Relaxed structures from a DFT study of Mn on Au's site at the 1/2⟨110⟩ 60° dislocation in Au (Fm-3m)

They can include metastable forms and reference structures, such as a clean host or a free molecule. Learned potentials proposed many of the starting structures, and made any amorphous part.

The defect in the dipole's cell (Au629Mn, net moment 4.2 μB), relaxed in PBEsol with the first 432 atoms held:
630
Lattice="43.9403 0 -0.7218 1.2405 28.2963 0.7132 0 0 8.6613" pbc="T T T"
Au 30.898 0.944 -0.379
Au 25.762 1.048 -0.359
Au 36.045 0.956 -0.277
Au 20.598 1.246 -0.286
Au 27.482 3.318 -0.309
Au 32.586 3.256 -0.284
Au 22.343 3.484 -0.265
Au 37.706 3.279 -0.156
Au 24.117 5.735 -0.234
Au 41.219 1.049 -0.068
Au 42.842 3.41 -0.025
Au 21.354 15.452 0.074
Au 19.93 20.302 0.224
Au 3.418 10.666 0.269
Au 21.758 22.606 0.272
Au 23.527 24.86 0.304
Au 30.442 26.945 0.264
Au 35.608 26.94 0.29
Au 25.272 27.098 0.326
Au 1.867 8.208 0.388
Au 1.799 15.387 0.369
Au 20.11 27.293 0.397
Au 40.818 26.998 0.543
Au 42.774 22.468 0.58
Au 0.494 5.775 0.713
Au 44.384 24.811 0.692
Au 2.457 1.239 0.805
Au 4.097 3.591 0.917
Au 33.466 0.942 1.093
Au 28.332 0.979 1.065
Au 23.183 1.144 1.118
Au 7.662 1.351 1.085
Au 30.035 3.273 1.136
Au 18.012 1.334 1.193
Au 12.848 1.4 1.218
Au 35.143 3.259 1.212
Au 24.919 3.391 1.15
Au 19.751 3.582 1.217
Au 26.666 5.664 1.198
Au 21.545 5.822 1.233
Au 5.761 5.899 1.224
Au 43.357 8.107 1.224
Au 38.634 0.983 1.28
Au 9.334 3.659 1.262
Au 14.542 3.7 1.284
Au 16.305 5.97 1.303
Au 23.492 8.119 1.263
Au 18.646 8.322 1.307
Au 43.805 1.14 1.448
Au 40.27 3.332 1.357
Au 41.872 5.698 1.374
Au 11.007 5.981 1.366
Au 9.122 8.33 1.445
Au 13.89 8.419 1.369
Au 20.42 10.669 1.357
Au 15.572 10.831 1.417
Au 22.11 13.006 1.426
Au 10.721 10.801 1.496
Au 12.356 13.234 1.533
Au 17.24 13.196 1.471
Au 18.917 15.545 1.533
Au 4.005 22.616 1.545
Au 2.067 27.171 1.468
Au 5.866 10.718 1.619
Au 7.485 13.149 1.627
Au 9.132 15.587 1.625
Au 14.023 15.634 1.564
Au 20.619 17.889 1.6
Au 10.79 18.008 1.618
Au 15.715 18.008 1.606
Au 7.477 20.34 1.625
Au 12.456 20.394 1.639
Au 9.081 22.722 1.625
Au 5.604 24.982 1.56
Au 7.237 27.334 1.633
Au 4.296 8.295 1.67
Au 4.246 15.476 1.737
Au 5.88 17.917 1.686
Au 2.531 20.204 1.712
Au 22.399 20.224 1.661
Au 17.445 20.357 1.665
Au 24.326 22.521 1.693
Au 14.144 22.739 1.703
Au 19.211 22.674 1.725
Au 26.117 24.762 1.71
Au 10.732 25.063 1.705
Au 33.023 26.926 1.703
Au 27.858 27.006 1.732
Au 0.971 10.565 1.813
Au 2.598 13.026 1.765
Au 0.98 17.745 1.847
Au 20.953 24.951 1.775
Au 15.841 25.058 1.786
Au 38.207 26.967 1.826
Au 22.688 27.201 1.808
Au 12.407 27.382 1.825
Au 17.54 27.356 1.858
Au 41.772 24.726 1.986
Au 43.414 27.073 2.108
Au 1.488 3.501 2.22
Au 3.093 5.848 2.314
Au 5.052 1.319 2.366
Au 30.898 0.944 2.508
Au 25.762 1.048 2.528
Au 36.045 0.956 2.61
Au 20.598 1.246 2.601
Au 10.262 1.38 2.627
Au 27.482 3.318 2.578
Au 32.586 3.256 2.603
Au 22.343 3.484 2.622
Au 6.723 3.623 2.591
Au 44.024 20.101 2.555
Au 15.429 1.388 2.66
Au 37.706 3.279 2.731
Au 11.938 3.695 2.737
Au 17.148 3.66 2.698
Au 24.117 5.735 2.653
Au 18.942 5.908 2.709
Au 21.054 8.219 2.725
Au 41.219 1.049 2.819
Au 8.383 5.939 2.796
Au 13.651 5.997 2.784
Au 11.514 8.386 2.846
Au 16.263 8.397 2.781
Au 22.843 10.556 2.78
Au 17.998 10.77 2.828
Au 42.842 3.41 2.863
Au 13.146 10.839 2.897
Au 19.678 13.114 2.891
Au 14.798 13.238 2.943
Au 1.439 22.538 2.922
Au 3.031 24.902 2.941
Au 6.713 8.3 2.967
Au 8.297 10.752 2.992
Au 9.92 13.196 3.019
Au 21.354 15.452 2.961
Au 11.576 15.624 3.033
Au 16.472 15.608 2.99
Au 18.173 17.963 3.049
Au 6.548 22.679 3.028
Au 4.653 27.264 2.984
Au 5.044 13.1 3.134
Au 6.69 15.538 3.118
Au 8.333 17.971 3.086
Au 13.252 18.023 3.052
Au 4.998 20.283 3.091
Au 19.93 20.302 3.111
Au 9.963 20.378 3.069
Au 14.952 20.387 3.098
Au 11.613 22.74 3.112
Au 8.168 25.039 3.072
Au 3.418 10.666 3.156
Au 3.428 17.845 3.199
Au 21.758 22.606 3.159
Au 16.676 22.719 3.165
Au 23.527 24.86 3.191
Au 18.393 25.019 3.232
Au 13.289 25.069 3.204
Au 30.442 26.945 3.151
Au 35.608 26.94 3.177
Au 25.272 27.098 3.213
Au 9.827 27.364 3.191
Au 1.867 8.208 3.275
Au 1.799 15.387 3.256
Au 20.11 27.293 3.284
Au 14.975 27.384 3.3
Au 40.818 26.998 3.43
Au 42.774 22.468 3.467
Au 0.494 5.775 3.6
Au 44.384 24.811 3.579
Au 2.457 1.239 3.692
Au 4.097 3.591 3.804
Au 33.466 0.942 3.98
Au 28.332 0.979 3.952
Au 23.183 1.144 4.005
Au 7.662 1.351 3.972
Au 30.035 3.273 4.023
Au 24.919 3.391 4.037
Au 18.012 1.334 4.08
Au 12.848 1.4 4.105
Au 35.143 3.259 4.099
Au 19.751 3.582 4.104
Au 9.334 3.659 4.149
Au 26.666 5.664 4.085
Au 21.545 5.822 4.12
Au 5.761 5.899 4.111
Au 43.357 8.107 4.111
Au 38.634 0.983 4.167
Au 40.27 3.332 4.244
Au 14.542 3.7 4.171
Au 16.305 5.97 4.191
Au 23.492 8.119 4.15
Au 18.646 8.322 4.194
Au 20.42 10.669 4.245
Au 43.805 1.14 4.335
Au 41.872 5.698 4.261
Au 11.007 5.981 4.253
Au 9.122 8.33 4.332
Au 13.89 8.419 4.257
Au 15.572 10.831 4.304
Au 22.11 13.006 4.313
Au 10.721 10.801 4.383
Au 12.356 13.234 4.42
Au 17.24 13.196 4.358
Au 18.917 15.545 4.42
Au 4.005 22.616 4.433
Au 5.604 24.982 4.447
Au 2.067 27.171 4.355
Au 5.866 10.718 4.506
Au 7.485 13.149 4.514
Au 9.132 15.587 4.512
Au 14.023 15.634 4.451
Au 20.619 17.889 4.487
Au 10.79 18.008 4.505
Au 15.715 18.008 4.493
Au 22.399 20.224 4.548
Au 7.477 20.34 4.512
Au 12.456 20.394 4.526
Au 9.081 22.722 4.512
Au 7.237 27.334 4.52
Au 4.296 8.295 4.557
Au 4.246 15.476 4.624
Au 5.88 17.917 4.573
Au 2.531 20.204 4.599
Au 17.445 20.357 4.552
Au 24.326 22.521 4.58
Au 14.144 22.739 4.59
Au 19.211 22.674 4.612
Au 26.117 24.762 4.597
Au 10.732 25.063 4.592
Au 33.023 26.926 4.59
Au 27.858 27.006 4.62
Au 0.971 10.565 4.7
Au 2.598 13.026 4.652
Au 0.98 17.745 4.734
Au 20.953 24.951 4.662
Au 15.841 25.058 4.673
Au 38.207 26.968 4.713
Au 22.688 27.201 4.695
Au 12.407 27.382 4.712
Au 17.54 27.356 4.746
Au 41.772 24.726 4.873
Au 43.414 27.073 4.996
Au 1.488 3.501 5.107
Au 3.093 5.848 5.201
Au 5.052 1.319 5.253
Au 30.898 0.944 5.395
Au 25.762 1.048 5.415
Au 44.024 20.101 5.442
Au 36.045 0.956 5.497
Au 20.598 1.246 5.488
Au 10.262 1.38 5.514
Au 15.429 1.388 5.547
Au 27.482 3.318 5.465
Au 32.586 3.256 5.49
Au 22.343 3.484 5.51
Au 6.723 3.623 5.478
Au 24.117 5.735 5.54
Au 37.706 3.279 5.618
Au 11.938 3.695 5.624
Au 17.148 3.66 5.586
Au 18.942 5.908 5.596
Au 21.054 8.219 5.612
Au 41.219 1.049 5.706
Au 8.383 5.94 5.683
Au 13.651 5.997 5.671
Au 11.514 8.386 5.733
Au 16.263 8.397 5.668
Au 22.843 10.556 5.667
Au 17.998 10.77 5.715
Au 42.842 3.41 5.75
Au 13.145 10.839 5.784
Au 19.678 13.114 5.778
Au 14.798 13.238 5.83
Au 21.354 15.452 5.848
Au 1.439 22.538 5.809
Au 3.031 24.902 5.828
Au 6.713 8.3 5.855
Au 8.297 10.752 5.879
Au 9.92 13.196 5.906
Au 11.576 15.624 5.92
Au 16.472 15.608 5.877
Au 13.252 18.023 5.939
Au 18.173 17.963 5.936
Au 6.548 22.679 5.916
Au 4.653 27.264 5.871
Au 3.418 10.666 6.043
Au 5.044 13.1 6.021
Au 6.69 15.538 6.005
Au 8.333 17.971 5.973
Au 4.998 20.283 5.978
Au 19.93 20.302 5.998
Au 9.963 20.378 5.956
Au 14.952 20.387 5.985
Au 21.758 22.606 6.046
Au 11.613 22.74 5.999
Au 8.168 25.039 5.959
Au 30.442 26.945 6.038
Au 1.799 15.387 6.143
Au 3.428 17.845 6.086
Au 16.676 22.719 6.052
Au 23.527 24.86 6.078
Au 18.393 25.019 6.119
Au 13.289 25.069 6.091
Au 35.608 26.94 6.064
Au 25.272 27.098 6.1
Au 9.827 27.364 6.078
Au 1.867 8.208 6.162
Au 20.11 27.293 6.171
Au 14.975 27.384 6.187
Au 40.818 26.998 6.317
Au 42.774 22.468 6.354
Au 0.494 5.775 6.487
Au 44.384 24.811 6.466
Au 2.457 1.239 6.579
Au 4.097 3.591 6.692
Au 28.332 0.979 6.839
Au 33.466 0.942 6.867
Au 23.183 1.144 6.893
Au 7.662 1.351 6.859
Au 30.035 3.273 6.91
Au 24.919 3.391 6.925
Au 18.012 1.334 6.968
Au 12.848 1.4 6.992
Au 35.143 3.259 6.987
Au 19.751 3.582 6.991
Au 9.334 3.659 7.037
Au 26.666 5.664 6.973
Au 21.545 5.822 7.007
Au 5.761 5.899 6.998
Au 23.492 8.119 7.038
Au 43.357 8.107 6.999
Au 38.634 0.983 7.053
Au 40.27 3.332 7.131
Au 14.542 3.7 7.058
Au 41.872 5.698 7.149
Au 11.007 5.981 7.14
Au 16.305 5.97 7.078
Au 18.646 8.322 7.081
Au 13.89 8.419 7.144
Au 20.42 10.669 7.131
Au 43.805 1.14 7.223
Au 9.122 8.33 7.219
Au 15.572 10.831 7.191
Au 22.11 13.006 7.2
Au 17.24 13.196 7.245
Au 2.067 27.171 7.242
Au 10.721 10.801 7.27
Au 12.356 13.234 7.307
Au 18.917 15.545 7.307
Au 14.023 15.634 7.338
Au 4.005 22.616 7.32
Au 5.604 24.982 7.334
Au 4.296 8.295 7.444
Au 5.866 10.718 7.393
Au 7.485 13.149 7.402
Au 9.132 15.587 7.399
Au 20.619 17.889 7.374
Au 10.79 18.008 7.392
Au 15.715 18.008 7.38
Au 22.399 20.224 7.435
Au 7.477 20.34 7.399
Au 12.456 20.394 7.413
Au 17.445 20.357 7.439
Au 9.081 22.722 7.399
Au 7.237 27.334 7.407
Au 2.598 13.026 7.539
Au 4.246 15.476 7.511
Au 5.88 17.917 7.461
Au 2.531 20.204 7.486
Au 24.326 22.521 7.468
Au 14.144 22.739 7.477
Au 19.211 22.674 7.499
Au 26.117 24.762 7.485
Au 20.953 24.951 7.549
Au 10.732 25.063 7.479
Au 33.023 26.926 7.478
Au 27.858 27.006 7.507
Au 0.971 10.565 7.586
Au 0.98 17.745 7.621
Au 15.841 25.058 7.56
Au 38.207 26.967 7.601
Au 22.688 27.201 7.582
Au 12.407 27.382 7.599
Au 17.54 27.356 7.633
Au 41.772 24.726 7.76
Au 43.414 27.073 7.883
Au 1.488 3.502 7.994
Au 5.052 1.319 8.14
Au 3.093 5.848 8.088
Au 44.024 20.101 8.33
Au 10.262 1.38 8.401
Au 15.429 1.388 8.434
Au 6.723 3.623 8.365
Au 11.938 3.695 8.511
Au 17.148 3.66 8.472
Au 18.942 5.908 8.483
Au 21.054 8.219 8.499
Au 8.383 5.939 8.569
Au 13.651 5.997 8.558
Au 11.514 8.386 8.62
Au 16.263 8.397 8.555
Au 22.843 10.556 8.554
Au 17.998 10.77 8.602
Au 6.713 8.3 8.741
Au 13.146 10.839 8.671
Au 19.678 13.114 8.665
Au 14.798 13.238 8.717
Au 1.439 22.538 8.695
Au 3.031 24.902 8.715
Au 8.297 10.752 8.766
Au 9.92 13.196 8.793
Au 11.576 15.624 8.807
Au 16.472 15.608 8.764
Au 13.252 18.023 8.826
Au 18.173 17.963 8.823
Au 9.963 20.378 8.843
Au 6.548 22.679 8.802
Au 8.168 25.039 8.846
Au 4.653 27.264 8.757
Au 5.044 13.1 8.908
Au 6.69 15.538 8.892
Au 8.333 17.971 8.86
Au 4.998 20.283 8.865
Au 14.952 20.387 8.872
Au 11.613 22.74 8.886
Au 16.676 22.719 8.939
Au 3.428 17.845 8.973
Au 18.393 25.019 9.006
Au 13.289 25.069 8.977
Au 9.827 27.364 8.965
Au 14.975 27.384 9.074
Au 42.462 10.468 -0.263
Au 44.092 12.923 -0.321
Au 29.205 5.615 -0.242
Au 34.266 5.585 -0.191
Au 30.936 7.947 -0.175
Au 25.959 8.038 -0.188
Au 40.888 8.032 -0.161
Au 37.555 10.347 -0.154
Au 39.202 12.78 -0.183
Au 40.841 15.215 -0.199
Au 42.471 17.647 -0.219
Au 39.33 5.637 -0.108
Au 35.92 7.948 -0.145
Au 32.64 10.319 -0.129
Au 27.722 10.377 -0.125
Au 29.426 12.73 -0.066
Au 34.309 12.739 -0.115
Au 35.936 15.117 -0.104
Au 37.591 17.56 -0.063
Au 24.542 12.894 -0.036
Au 31.127 15.088 -0.041
Au 26.222 15.23 0.034
Au 32.757 17.451 0.011
Au 39.179 20.019 -0.031
Au 27.9 17.571 0.098
Au 23.053 17.79 0.144
Au 29.64 19.939 0.145
Au 34.386 19.921 0.077
Au 32.209 22.326 0.142
Au 37.485 22.379 0.122
Au 24.842 20.126 0.201
Au 26.924 22.433 0.218
Au 33.93 24.626 0.184
Au 28.719 24.678 0.228
Au 39.146 24.696 0.318
Au 31.736 5.59 1.219
Au 40.01 10.399 1.247
Au 41.646 12.838 1.198
Au 43.293 15.285 1.169
Au 36.798 5.597 1.294
Au 33.429 7.937 1.283
Au 28.442 7.978 1.258
Au 38.408 7.978 1.303
Au 30.177 10.325 1.318
Au 35.098 10.32 1.31
Au 25.276 10.454 1.324
Au 36.754 12.736 1.306
Au 38.398 15.167 1.307
Au 40.023 17.598 1.314
Au 41.595 20.022 1.274
Au 31.868 12.691 1.369
Au 26.98 12.797 1.392
Au 33.538 15.086 1.365
Au 35.174 17.519 1.437
Au 28.66 15.141 1.452
Au 23.786 15.341 1.498
Au 30.329 17.497 1.504
Au 36.773 19.987 1.484
Au 25.478 17.676 1.568
Au 32.012 19.9 1.555
Au 27.255 20.021 1.619
Au 34.856 22.338 1.556
Au 29.557 22.364 1.625
Au 31.326 24.629 1.64
Au 40.108 22.419 1.68
Au 36.534 24.659 1.654
Au 29.204 5.615 2.645
Au 42.462 10.467 2.624
Au 44.093 12.924 2.566
Au 34.266 5.585 2.696
Au 30.934 7.944 2.713
Au 35.922 7.941 2.743
Au 25.958 8.038 2.699
Au 40.888 8.031 2.726
Au 37.554 10.35 2.732
Au 39.198 12.781 2.703
Au 40.849 15.215 2.687
Au 42.47 17.647 2.668
Au 39.33 5.637 2.779
Au 32.641 10.304 2.762
Au 27.721 10.376 2.763
Au 29.42 12.73 2.823
Au 34.316 12.706 2.787
Au 35.962 15.122 2.804
Au 37.598 17.564 2.825
Au 24.543 12.894 2.851
Au 31.104 15.093 2.866
Au 26.215 15.23 2.921
Au 32.75 17.479 2.914
Au 39.179 20.021 2.856
Au 27.903 17.569 2.984
Au 23.052 17.79 3.031
Au 29.641 19.936 3.031
Au 34.383 19.934 2.967
Au 32.212 22.331 3.029
Au 37.484 22.379 3.009
Au 24.842 20.126 3.087
Au 26.924 22.434 3.105
Au 33.931 24.626 3.072
Au 28.719 24.679 3.115
Au 39.145 24.695 3.205
Au 31.736 5.59 4.106
Au 28.442 7.979 4.145
Au 40.01 10.399 4.133
Au 41.645 12.838 4.084
Au 43.293 15.286 4.059
Au 36.798 5.597 4.184
Au 33.43 7.935 4.173
Au 38.408 7.978 4.189
Au 30.177 10.326 4.207
Au 35.099 10.321 4.198
Au 25.277 10.455 4.211
Au 31.869 12.693 4.247
Au 36.754 12.737 4.198
Au 38.401 15.168 4.194
Au 40.024 17.599 4.203
Au 41.596 20.023 4.161
Au 26.98 12.798 4.281
Au 28.661 15.142 4.339
Au 33.532 15.094 4.312
Au 35.176 17.521 4.314
Au 23.786 15.341 4.388
Au 30.329 17.497 4.397
Au 32.012 19.9 4.444
Au 36.773 19.988 4.372
Au 34.856 22.335 4.447
Au 25.478 17.677 4.454
Au 27.254 20.021 4.505
Au 29.557 22.364 4.509
Au 31.327 24.629 4.529
Au 36.533 24.658 4.541
Au 40.108 22.418 4.567
Au 29.205 5.615 5.532
Au 42.462 10.468 5.511
Au 44.092 12.923 5.453
Au 34.266 5.585 5.583
Au 30.935 7.947 5.6
Au 35.92 7.948 5.63
Au 25.959 8.038 5.586
Au 40.888 8.032 5.613
Au 37.555 10.347 5.617
Au 39.201 12.78 5.589
Au 40.841 15.215 5.575
Au 42.471 17.647 5.556
Au 39.33 5.637 5.666
Au 32.641 10.317 5.652
Au 27.723 10.378 5.65
Au 29.428 12.733 5.712
Au 34.308 12.74 5.69
Au 24.542 12.894 5.738
Au 35.94 15.125 5.71
Au 37.593 17.564 5.714
Au 39.179 20.02 5.743
Au 31.129 15.096 5.774
Au 26.223 15.23 5.807
Au 32.757 17.447 5.814
Au 27.9 17.571 5.87
Au 23.053 17.79 5.918
Au 29.64 19.94 5.918
Au 34.385 19.917 5.858
Au 32.209 22.325 5.917
Au 37.485 22.379 5.896
Au 24.843 20.126 5.974
Au 26.924 22.433 5.992
Au 33.93 24.625 5.959
Au 28.72 24.678 6.002
Au 39.146 24.696 6.092
Au 43.29 15.285 6.945
Au 31.736 5.591 6.993
Au 28.441 7.977 7.032
Au 40.009 10.399 7.021
Au 41.645 12.838 6.972
Au 41.595 20.022 7.048
Au 36.797 5.6 7.07
Au 33.429 7.937 7.059
Au 38.408 7.978 7.076
Au 30.179 10.33 7.093
Au 35.096 10.328 7.084
Au 25.276 10.454 7.098
Au 31.886 12.731 7.139
Au 36.765 12.727 7.081
Au 38.396 15.168 7.082
Au 40.024 17.599 7.09
Au 26.98 12.797 7.166
Au 28.663 15.141 7.226
Mn 33.535 15.094 7.171
Au 35.161 17.48 7.206
Au 23.789 15.341 7.273
Au 30.319 17.507 7.283
Au 25.478 17.677 7.342
Au 32.014 19.895 7.33
Au 36.774 19.983 7.258
Au 34.857 22.334 7.331
Au 27.255 20.021 7.393
Au 29.555 22.365 7.398
Au 31.327 24.628 7.415
Au 36.533 24.658 7.428
Au 40.107 22.418 7.454
